Relaxed crystal structures

Mo5O12 (Pbcn), relaxed in r2SCAN+U:
{"group": "Pbcn", "cell": {"a": 13.263, "b": 9.583, "c": 9.678}, "sites": [["Mo", "8d", 0.3819, 0.2497, 0.4652], ["Mo", "4c", 0, 0.4734, 0.25], ["Mo", "8d", 0.3551, 0.3961, 0.1189], ["O", "8d", 0.1409, 0.0784, 0.0924], ["O", "8d", 0.0638, 0.3684, 0.1286], ["O", "8d", 0.2615, 0.321, 0.0126], ["O", "8d", 0.411, 0.0807, 0.3349], ["O", "8d", 0.4731, 0.3227, 0.0763], ["O", "8d", 0.3295, 0.3631, 0.2953]]}

Mo5O12 (Pbcn), relaxed in HSE06:
{"group": "Pbcn", "cell": {"a": 13.283, "b": 9.508, "c": 9.585}, "sites": [["Mo", "8d", 0.3832, 0.2498, 0.4681], ["Mo", "4c", 0, 0.4715, 0.25], ["Mo", "8d", 0.3562, 0.3911, 0.1135], ["O", "8d", 0.14, 0.0738, 0.0862], ["O", "8d", 0.0694, 0.3655, 0.1352], ["O", "8d", 0.2595, 0.3157, 0.0129], ["O", "8d", 0.4166, 0.0786, 0.3449], ["O", "8d", 0.4721, 0.3181, 0.0637], ["O", "8d", 0.3379, 0.3568, 0.292]]}

Mo2O5 (P4/n), relaxed in r2SCAN+U:
{"group": "P4/n", "origin": 2, "cell": {"a": 6.744, "c": 4.207}, "sites": [["Mo", "2c", 0.25, 0.25, 0.1511], ["Mo", "2b", 0.25, 0.75, 0.5], ["O", "2c", 0.25, 0.25, 0.7472], ["O", "8g", 0.3029, 0.5405, 0.2587]]}

Mo3O8 (P2/c), relaxed in r2SCAN+U:
{"group": "P2/c", "cell": {"a": 13.033, "b": 9.48, "c": 9.647, "beta": 89.6}, "sites": [["Mo", "4g", 0.377, 0.2496, 0.4649], ["Mo", "4g", 0.1095, 0.7246, 0.4525], ["Mo", "2f", 0.5, 0.9673, 0.25], ["Mo", "4g", 0.3503, 0.388, 0.1117], ["Mo", "4g", 0.1416, 0.9088, 0.1193], ["O", "4g", 0.1365, 0.0894, 0.0798], ["O", "4g", 0.3477, 0.571, 0.0825], ["O", "4g", 0.0622, 0.3782, 0.0789], ["O", "4g", 0.4308, 0.8604, 0.134], ["O", "4g", 0.2601, 0.2996, 0.003], ["O", "4g", 0.2334, 0.8268, 0.0105], ["O", "4g", 0.4131, 0.0759, 0.3421], ["O", "4g", 0.1163, 0.6188, 0.3119], ["O", "4g", 0.4738, 0.3248, 0.0723], ["O", "4g", 0.0166, 0.8316, 0.0919], ["O", "4g", 0.3259, 0.3555, 0.2886], ["O", "4g", 0.1757, 0.8933, 0.2921]]}

Mo19O48 (P2), relaxed in r2SCAN+U:
{"group": "P2", "cell": {"a": 13.184, "b": 9.536, "c": 9.621, "beta": 89.37}, "sites": [["Mo", "2e", 0.3788, 0.2497, 0.2161], ["Mo", "2e", 0.3812, 0.75, 0.7174], ["Mo", "2e", 0.1139, 0.7343, 0.1988], ["Mo", "2e", 0.1115, 0.2655, 0.7293], ["Mo", "1c", 0.5, 0.9715, 0], ["Mo", "1d", 0.5, 0.0301, 0.5], ["Mo", "1b", 0, 0.5245, 0.5], ["Mo", "2e", 0.3532, 0.3923, 0.8632], ["Mo", "2e", 0.3519, 0.6079, 0.3688], ["Mo", "2e", 0.1436, 0.9049, 0.869], ["Mo", "2e", 0.1409, 0.1017, 0.3705], ["O", "2e", 0.1428, 0.0898, 0.8342], ["O", "2e", 0.1335, 0.9205, 0.3431], ["O", "2e", 0.3558, 0.5755, 0.8425], ["O", "2e", 0.3501, 0.4256, 0.3358], ["O", "2e", 0.0654, 0.3627, 0.8578], ["O", "2e", 0.0584, 0.6299, 0.3729], ["O", "2e", 0.4331, 0.8657, 0.8827], ["O", "2e", 0.4326, 0.1366, 0.3829], ["O", "2e", 0.2597, 0.3182, 0.7509], ["O", "2e", 0.2581, 0.6931, 0.2708], ["O", "2e", 0.2376, 0.8234, 0.764], ["O", "2e", 0.2358, 0.1734, 0.2612], ["O", "2e", 0.4121, 0.0786, 0.0903], ["O", "2e", 0.4126, 0.9223, 0.5903], ["O", "2e", 0.1071, 0.6037, 0.0857], ["O", "2e", 0.0937, 0.4126, 0.577], ["O", "2e", 0.4734, 0.3236, 0.8205], ["O", "2e", 0.4725, 0.6771, 0.3235], ["O", "2e", 0.0258, 0.8297, 0.8284], ["O", "2e", 0.0213, 0.1798, 0.3295], ["O", "2e", 0.3275, 0.3551, 0.0393], ["O", "2e", 0.3297, 0.6368, 0.5482], ["O", "2e", 0.1673, 0.8779, 0.0466], ["O", "2e", 0.1671, 0.1373, 0.5457]]}

Mo19O48 (P1), relaxed in r2SCAN+U:
{"group": "P1", "cell": {"a": 13.152, "b": 9.549, "c": 9.61, "alpha": 89.82, "beta": 89.81, "gamma": 89.46}, "sites": [["Mo", "1a", 0.377, 0.261, 0.448], ["Mo", "1a", 0.1393, 0.2572, 0.966], ["Mo", "1a", 0.6055, 0.2544, 0.0326], ["Mo", "1a", 0.3826, 0.7353, 0.9794], ["Mo", "1a", 0.8836, 0.2482, 0.5303], ["Mo", "1a", 0.6199, 0.7468, 0.5299], ["Mo", "1a", 0.8835, 0.7492, 0.0296], ["Mo", "1a", 0.123, 0.7446, 0.4598], ["Mo", "1a", 0.0032, 0.4705, 0.2441], ["Mo", "1a", 0.5035, 0.0258, 0.7457], ["Mo", "1a", 0.0014, 0.5225, 0.7444], ["Mo", "1a", 0.5028, 0.978, 0.2452], ["Mo", "1a", 0.1474, 0.0975, 0.6169], ["Mo", "1a", 0.6439, 0.393, 0.3737], ["Mo", "1a", 0.8544, 0.1085, 0.8832], ["Mo", "1a", 0.647, 0.6002, 0.8745], ["Mo", "1a", 0.8574, 0.8935, 0.3764], ["Mo", "1a", 0.3589, 0.5958, 0.6228], ["Mo", "1a", 0.1466, 0.8977, 0.1136], ["O", "1a", 0.138, 0.0805, 0.0909], ["O", "1a", 0.3656, 0.4093, 0.599], ["O", "1a", 0.8584, 0.0759, 0.4048], ["O", "1a", 0.6406, 0.4145, 0.904], ["O", "1a", 0.8575, 0.9247, 0.9066], ["O", "1a", 0.6404, 0.5749, 0.3996], ["O", "1a", 0.1456, 0.9148, 0.5897], ["O", "1a", 0.374, 0.6084, 0.0961], ["O", "1a", 0.067, 0.3674, 0.1195], ["O", "1a", 0.4431, 0.133, 0.6218], ["O", "1a", 0.9373, 0.362, 0.3631], ["O", "1a", 0.5688, 0.1307, 0.871], ["O", "1a", 0.9366, 0.6303, 0.8653], ["O", "1a", 0.5608, 0.8628, 0.3639], ["O", "1a", 0.0686, 0.6274, 0.625], ["O", "1a", 0.4391, 0.8842, 0.1161], ["O", "1a", 0.2587, 0.3062, -0.0158], ["O", "1a", 0.2492, 0.1734, 0.5189], ["O", "1a", 0.7374, 0.3192, 0.4809], ["O", "1a", 0.7563, 0.1833, 0.9889], ["O", "1a", 0.7393, 0.6748, 0.9833], ["O", "1a", 0.7633, 0.8157, 0.4824], ["O", "1a", 0.2661, 0.6672, 0.511], ["O", "1a", 0.2428, 0.829, 0.0034], ["O", "1a", 0.4133, 0.0877, 0.3361], ["O", "1a", 0.0884, 0.4101, 0.8294], ["O", "1a", 0.5975, 0.0847, 0.1656], ["O", "1a", 0.9103, 0.4192, 0.6572], ["O", "1a", 0.5932, 0.9165, 0.6603], ["O", "1a", 0.9119, 0.5799, 0.1612], ["O", "1a", 0.4145, 0.9188, 0.8277], ["O", "1a", 0.0926, 0.5751, 0.3314], ["O", "1a", 0.4875, 0.3077, 0.0696], ["O", "1a", 0.03, 0.1719, 0.5668], ["O", "1a", 0.5244, 0.32, 0.4201], ["O", "1a", 0.9716, 0.1794, 0.9269], ["O", "1a", 0.5296, 0.6793, 0.9122], ["O", "1a", 0.9773, 0.8205, 0.4174], ["O", "1a", 0.4764, 0.6699, 0.5761], ["O", "1a", 0.0284, 0.8211, 0.0724], ["O", "1a", 0.3241, 0.3552, 0.3223], ["O", "1a", 0.1637, 0.1267, 0.7951], ["O", "1a", 0.6711, 0.36, 0.195], ["O", "1a", 0.8301, 0.1418, 0.7045], ["O", "1a", 0.6765, 0.632, 0.6976], ["O", "1a", 0.8295, 0.8636, 0.1996], ["O", "1a", 0.3337, 0.6384, 0.7978], ["O", "1a", 0.176, 0.86, 0.2903]]}

Mo20O49 (P1), relaxed in r2SCAN+U:
{"group": "P1", "cell": {"a": 13.249, "b": 9.561, "c": 9.678, "alpha": 90.25, "beta": 89.71, "gamma": 89.66}, "sites": [["Mo", "1a", 0.376, 0.261, 0.448], ["Mo", "1a", 0.1197, 0.2483, 0.9642], ["Mo", "1a", 0.6195, 0.2452, 0.0386], ["Mo", "1a", 0.3804, 0.7592, 0.9587], ["Mo", "1a", 0.8836, 0.2481, 0.5337], ["Mo", "1a", 0.617, 0.7463, 0.535], ["Mo", "1a", 0.8818, 0.748, 0.0341], ["Mo", "1a", 0.1183, 0.7473, 0.4627], ["Mo", "1a", 0.3798, 0.3999, 0.0073], ["Mo", "1a", -0.0011, 0.472, 0.2481], ["Mo", "1a", 0.4979, 0.0359, 0.7459], ["Mo", "1a", 0.0029, 0.5242, 0.7489], ["Mo", "1a", 0.5013, 0.9702, 0.2501], ["Mo", "1a", 0.148, 0.1009, 0.6156], ["Mo", "1a", 0.6435, 0.3905, 0.3888], ["Mo", "1a", 0.8578, 0.1024, 0.8779], ["Mo", "1a", 0.6434, 0.6066, 0.881], ["Mo", "1a", 0.8542, 0.8938, 0.3822], ["Mo", "1a", 0.3527, 0.6017, 0.6146], ["Mo", "1a", 0.1427, 0.895, 0.1199], ["O", "1a", 0.3305, 0.3418, 0.3091], ["O", "1a", 0.4241, 0.4108, 0.8424], ["O", "1a", 0.1352, 0.0769, 0.0926], ["O", "1a", 0.3456, 0.4164, 0.5822], ["O", "1a", 0.86, 0.077, 0.4055], ["O", "1a", 0.6395, 0.427, 0.9228], ["O", "1a", 0.8634, 0.9204, 0.9078], ["O", "1a", 0.6451, 0.5737, 0.4082], ["O", "1a", 0.1414, 0.9186, 0.592], ["O", "1a", 0.3633, 0.5762, 0.0688], ["O", "1a", 0.0628, 0.3662, 0.1266], ["O", "1a", 0.4372, 0.1436, 0.6236], ["O", "1a", 0.935, 0.3681, 0.3704], ["O", "1a", 0.5655, 0.1363, 0.8677], ["O", "1a", 0.9385, 0.6305, 0.8701], ["O", "1a", 0.5624, 0.8577, 0.3666], ["O", "1a", 0.067, 0.6275, 0.6263], ["O", "1a", 0.4324, 0.8723, 0.1287], ["O", "1a", 0.2635, 0.3073, 0.0061], ["O", "1a", 0.2469, 0.1705, 0.5104], ["O", "1a", 0.7364, 0.3155, 0.4956], ["O", "1a", 0.7638, 0.1794, 0.9829], ["O", "1a", 0.738, 0.685, 0.9824], ["O", "1a", 0.7591, 0.8228, 0.4892], ["O", "1a", 0.2652, 0.6799, 0.5023], ["O", "1a", 0.2362, 0.8229, 0.0106], ["O", "1a", 0.4181, 0.0828, 0.345], ["O", "1a", 0.093, 0.418, 0.8331], ["O", "1a", 0.5937, 0.0692, 0.1637], ["O", "1a", 0.914, 0.4159, 0.6653], ["O", "1a", 0.5817, 0.9181, 0.661], ["O", "1a", 0.9087, 0.5778, 0.1634], ["O", "1a", 0.4061, 0.9366, 0.8341], ["O", "1a", 0.0879, 0.5799, 0.332], ["O", "1a", 0.477, 0.3072, 0.0994], ["O", "1a", 0.0319, 0.1772, 0.5689], ["O", "1a", 0.5214, 0.326, 0.4348], ["O", "1a", 0.9743, 0.179, 0.9193], ["O", "1a", 0.5277, 0.6917, 0.9174], ["O", "1a", 0.9718, 0.8187, 0.4263], ["O", "1a", 0.4735, 0.6644, 0.5729], ["O", "1a", 0.0259, 0.8174, 0.08], ["O", "1a", 0.1705, 0.1338, 0.7915], ["O", "1a", 0.6714, 0.3497, 0.2156], ["O", "1a", 0.8331, 0.1309, 0.7003], ["O", "1a", 0.6701, 0.6305, 0.7028], ["O", "1a", 0.8287, 0.8593, 0.2064], ["O", "1a", 0.3216, 0.656, 0.7838], ["O", "1a", 0.17, 0.8648, 0.2964]]}

Mo19O49 (P1), relaxed in r2SCAN+U:
{"group": "P1", "cell": {"a": 13.34, "b": 9.424, "c": 9.583, "alpha": 90.33, "beta": 90.54, "gamma": 90}, "sites": [["Mo", "1a", 0.379, 0.246, 0.436], ["Mo", "1a", 0.1176, 0.2416, 0.9772], ["Mo", "1a", 0.6191, 0.214, 0.0575], ["Mo", "1a", 0.3867, 0.7533, 0.9872], ["Mo", "1a", 0.8811, 0.2381, 0.538], ["Mo", "1a", 0.6091, 0.7541, 0.5216], ["Mo", "1a", 0.8765, 0.7374, 0.0397], ["Mo", "1a", 0.1188, 0.7427, 0.4738], ["Mo", "1a", 0.379, 0.377, 0.0339], ["Mo", "1a", 0.9964, 0.4576, 0.2545], ["Mo", "1a", 0.4919, 0.0233, 0.7566], ["Mo", "1a", 0.0004, 0.5243, 0.7611], ["Mo", "1a", 0.1495, 0.1086, 0.6123], ["Mo", "1a", 0.6423, 0.3802, 0.3975], ["Mo", "1a", 0.8533, 0.1047, 0.8871], ["Mo", "1a", 0.6366, 0.5954, 0.889], ["Mo", "1a", 0.8525, 0.8791, 0.4015], ["Mo", "1a", 0.3556, 0.5985, 0.6181], ["Mo", "1a", 0.1433, 0.8717, 0.1177], ["O", "1a", 0.3449, 0.3543, 0.3015], ["O", "1a", 0.4105, 0.3746, 0.8646], ["O", "1a", 0.1429, 0.053, 0.0781], ["O", "1a", 0.3587, 0.4129, 0.5883], ["O", "1a", 0.8526, 0.0679, 0.4069], ["O", "1a", 0.6241, 0.4156, 0.9337], ["O", "1a", 0.8461, 0.9269, 0.9395], ["O", "1a", 0.6398, 0.5641, 0.4235], ["O", "1a", 0.1524, 0.9227, 0.5953], ["O", "1a", 0.3729, 0.565, 0.0768], ["O", "1a", 0.0658, 0.3321, 0.159], ["O", "1a", 0.4311, 0.1314, 0.6366], ["O", "1a", 0.9219, 0.3694, 0.3777], ["O", "1a", 0.5627, 0.1263, 0.8822], ["O", "1a", 0.9269, 0.645, 0.857], ["O", "1a", 0.5756, 0.8429, 0.3805], ["O", "1a", 0.0726, 0.6182, 0.6391], ["O", "1a", 0.4208, 0.8561, 0.1204], ["O", "1a", 0.2591, 0.2966, 0.0364], ["O", "1a", 0.2434, 0.1912, 0.5069], ["O", "1a", 0.7345, 0.3066, 0.5085], ["O", "1a", 0.7596, 0.2073, 0.9713], ["O", "1a", 0.7342, 0.6684, 0.9918], ["O", "1a", 0.7608, 0.8095, 0.5139], ["O", "1a", 0.2626, 0.6718, 0.5074], ["O", "1a", 0.2359, 0.7845, 0.0149], ["O", "1a", 0.3993, 0.0887, 0.3578], ["O", "1a", 0.0826, 0.43, 0.873], ["O", "1a", 0.6357, 0.0668, 0.1492], ["O", "1a", 0.9189, 0.403, 0.6759], ["O", "1a", 0.5759, 0.9081, 0.6702], ["O", "1a", 0.9152, 0.5514, 0.1416], ["O", "1a", 0.4009, 0.9184, 0.8442], ["O", "1a", 0.0795, 0.5758, 0.3407], ["O", "1a", 0.4841, 0.2776, 0.1107], ["O", "1a", 0.0307, 0.1698, 0.5595], ["O", "1a", 0.5225, 0.3082, 0.4448], ["O", "1a", 0.9721, 0.174, 0.9302], ["O", "1a", 0.5227, 0.6887, 0.9257], ["O", "1a", 0.9721, 0.8176, 0.4535], ["O", "1a", 0.4736, 0.6683, 0.5735], ["O", "1a", 0.0239, 0.8027, 0.0777], ["O", "1a", 0.1673, 0.1529, 0.7891], ["O", "1a", 0.6679, 0.3461, 0.2187], ["O", "1a", 0.8379, 0.1116, 0.7039], ["O", "1a", 0.6609, 0.6181, 0.7115], ["O", "1a", 0.8297, 0.8246, 0.2275], ["O", "1a", 0.3322, 0.6443, 0.7941], ["O", "1a", 0.1652, 0.8545, 0.2987]]}

Mo19O49 (P1), relaxed in r2SCAN+U:
{"group": "P1", "cell": {"a": 13.152, "b": 9.517, "c": 9.613, "alpha": 89.77, "beta": 89.49, "gamma": 89.47}, "sites": [["Mo", "1a", 0.377, 0.261, 0.448], ["Mo", "1a", 0.1364, 0.2505, 0.9625], ["Mo", "1a", 0.5989, 0.2174, 0.0488], ["Mo", "1a", 0.3824, 0.7268, 0.9831], ["Mo", "1a", 0.8816, 0.238, 0.5293], ["Mo", "1a", 0.619, 0.7368, 0.5308], ["Mo", "1a", 0.8783, 0.7401, 0.0297], ["Mo", "1a", 0.1198, 0.7366, 0.4598], ["Mo", "1a", 0.0002, 0.4623, 0.2425], ["Mo", "1a", 0.4994, 0.017, 0.7471], ["Mo", "1a", -0.0032, 0.5147, 0.7443], ["Mo", "1a", 0.4591, 0.9252, 0.2854], ["Mo", "1a", 0.1473, 0.0902, 0.6108], ["Mo", "1a", 0.644, 0.3864, 0.376], ["Mo", "1a", 0.8514, 0.1028, 0.8822], ["Mo", "1a", 0.6421, 0.5874, 0.8785], ["Mo", "1a", 0.8539, 0.8842, 0.3794], ["Mo", "1a", 0.3558, 0.5855, 0.6288], ["Mo", "1a", 0.1422, 0.8876, 0.1104], ["O", "1a", 0.1347, 0.0695, 0.0818], ["O", "1a", 0.362, 0.3987, 0.613], ["O", "1a", 0.8542, 0.0681, 0.402], ["O", "1a", 0.6355, 0.4081, 0.9164], ["O", "1a", 0.8533, 0.9193, 0.912], ["O", "1a", 0.6464, 0.5702, 0.3931], ["O", "1a", 0.1454, 0.9057, 0.5899], ["O", "1a", 0.3671, 0.5974, 0.0963], ["O", "1a", 0.0647, 0.3574, 0.1194], ["O", "1a", 0.4422, 0.1231, 0.6205], ["O", "1a", 0.9346, 0.3554, 0.3638], ["O", "1a", 0.5655, 0.1249, 0.8724], ["O", "1a", 0.9307, 0.6237, 0.8633], ["O", "1a", 0.5723, 0.8641, 0.3677], ["O", "1a", 0.0612, 0.6203, 0.6221], ["O", "1a", 0.4443, 0.8711, 0.1046], ["O", "1a", 0.2556, 0.2987, 0.9848], ["O", "1a", 0.2496, 0.1624, 0.5099], ["O", "1a", 0.736, 0.312, 0.4849], ["O", "1a", 0.753, 0.1822, 0.9839], ["O", "1a", 0.7354, 0.6653, 0.9827], ["O", "1a", 0.7643, 0.8067, 0.4938], ["O", "1a", 0.2577, 0.6474, 0.5229], ["O", "1a", 0.245, 0.8176, 0.0069], ["O", "1a", 0.4212, 0.1047, 0.3279], ["O", "1a", 0.0868, 0.4074, 0.8303], ["O", "1a", 0.5914, 0.0723, 0.1539], ["O", "1a", 0.908, 0.4062, 0.6604], ["O", "1a", 0.5882, 0.903, 0.6663], ["O", "1a", 0.9083, 0.5685, 0.1577], ["O", "1a", 0.4076, 0.9125, 0.8267], ["O", "1a", 0.0888, 0.5699, 0.3277], ["O", "1a", 0.4862, 0.298, 0.0753], ["O", "1a", 0.0296, 0.1624, 0.5598], ["O", "1a", 0.523, 0.3272, 0.4325], ["O", "1a", 0.9691, 0.1743, 0.9238], ["O", "1a", 0.5234, 0.673, 0.9154], ["O", "1a", 0.9756, 0.8159, 0.418], ["O", "1a", 0.4726, 0.6567, 0.5741], ["O", "1a", 0.026, 0.8093, 0.0667], ["O", "1a", 0.323, 0.3683, 0.334], ["O", "1a", 0.1628, 0.1256, 0.788], ["O", "1a", 0.6674, 0.3386, 0.1992], ["O", "1a", 0.8288, 0.1285, 0.7021], ["O", "1a", 0.6686, 0.6115, 0.6993], ["O", "1a", 0.8259, 0.849, 0.2041], ["O", "1a", 0.3318, 0.6344, 0.8051], ["O", "1a", 0.1665, 0.8567, 0.2883], ["O", "1a", 0.3694, 0.8314, 0.3683]]}

Mo19O49 (P1), relaxed in r2SCAN+U:
{"group": "P1", "cell": {"a": 13.508, "b": 9.475, "c": 9.796, "alpha": 89.53, "beta": 92.89, "gamma": 89.18}, "sites": [["Mo", "1a", 0.389, 0.261, 0.448], ["Mo", "1a", 0.1322, 0.2399, 0.0422], ["Mo", "1a", 0.5951, 0.218, 0.052], ["Mo", "1a", 0.3984, 0.7217, 0.9864], ["Mo", "1a", 0.614, 0.7332, 0.5408], ["Mo", "1a", 0.8947, 0.734, 0.9712], ["Mo", "1a", 0.1159, 0.7316, 0.5442], ["Mo", "1a", 0.8954, 0.2343, 0.4703], ["Mo", "1a", 0.4549, 0.9248, 0.2856], ["Mo", "1a", 0.505, 0.0144, 0.7509], ["Mo", "1a", 0.6438, 0.3818, 0.386], ["Mo", "1a", 0.6483, 0.5859, 0.8899], ["Mo", "1a", 0.3656, 0.5804, 0.635], ["Mo", "1a", 0.0026, 0.4521, 0.7594], ["Mo", "1a", 0.0077, 0.5134, 0.2569], ["Mo", "1a", 0.8615, 0.8758, 0.6112], ["Mo", "1a", 0.1478, 0.8741, 0.8976], ["Mo", "1a", 0.1493, 0.0906, 0.4003], ["Mo", "1a", 0.8613, 0.1005, 0.1135], ["O", "1a", 0.4258, 0.1073, 0.327], ["O", "1a", 0.586, 0.0772, 0.1604], ["O", "1a", 0.5893, 0.9011, 0.6722], ["O", "1a", 0.4194, 0.9077, 0.8271], ["O", "1a", 0.348, 0.3844, 0.3373], ["O", "1a", 0.6484, 0.3486, 0.2085], ["O", "1a", 0.6594, 0.6065, 0.7119], ["O", "1a", 0.3587, 0.6177, 0.8119], ["O", "1a", 0.5358, 0.3109, 0.4549], ["O", "1a", 0.4831, 0.2969, 0.0548], ["O", "1a", 0.4717, 0.6579, 0.5715], ["O", "1a", 0.5393, 0.6791, 0.9377], ["O", "1a", 0.4439, 0.1195, 0.6245], ["O", "1a", 0.574, 0.121, 0.8765], ["O", "1a", 0.5627, 0.858, 0.3775], ["O", "1a", 0.4472, 0.8762, 0.1059], ["O", "1a", 0.2601, 0.1649, 0.4783], ["O", "1a", 0.7524, 0.181, 0.0365], ["O", "1a", 0.7567, 0.8023, 0.5246], ["O", "1a", 0.2608, 0.805, 0.9781], ["O", "1a", 0.3715, 0.3944, 0.6122], ["O", "1a", 0.6413, 0.4062, 0.9308], ["O", "1a", 0.6414, 0.5652, 0.4118], ["O", "1a", 0.3853, 0.596, 0.1015], ["O", "1a", 0.3614, 0.8358, 0.352], ["O", "1a", 0.9223, 0.5544, 0.8576], ["O", "1a", 0.0815, 0.5632, 0.6698], ["O", "1a", 0.0836, 0.4068, 0.1573], ["O", "1a", 0.9271, 0.4052, 0.3472], ["O", "1a", 0.8589, 0.8405, 0.7878], ["O", "1a", 0.1499, 0.8523, 0.7183], ["O", "1a", 0.1434, 0.1229, 0.2238], ["O", "1a", 0.862, 0.1191, 0.2937], ["O", "1a", 0.0441, 0.7868, 0.9571], ["O", "1a", 0.9695, 0.7996, 0.5467], ["O", "1a", 0.9669, 0.1809, 0.0542], ["O", "1a", 0.0436, 0.1686, 0.4694], ["O", "1a", 0.9333, 0.6282, 0.1505], ["O", "1a", 0.0824, 0.6121, 0.3731], ["O", "1a", 0.0765, 0.342, 0.8694], ["O", "1a", 0.9295, 0.3509, 0.643], ["O", "1a", 0.7503, 0.664, 0.9775], ["O", "1a", 0.2601, 0.6532, 0.5488], ["O", "1a", 0.2508, 0.2791, 0.0353], ["O", "1a", 0.7484, 0.305, 0.4716], ["O", "1a", 0.8655, 0.9186, 0.0749], ["O", "1a", 0.1457, 0.9067, 0.4271], ["O", "1a", 0.1356, 0.0542, 0.9334], ["O", "1a", 0.8631, 0.0604, 0.5875]]}
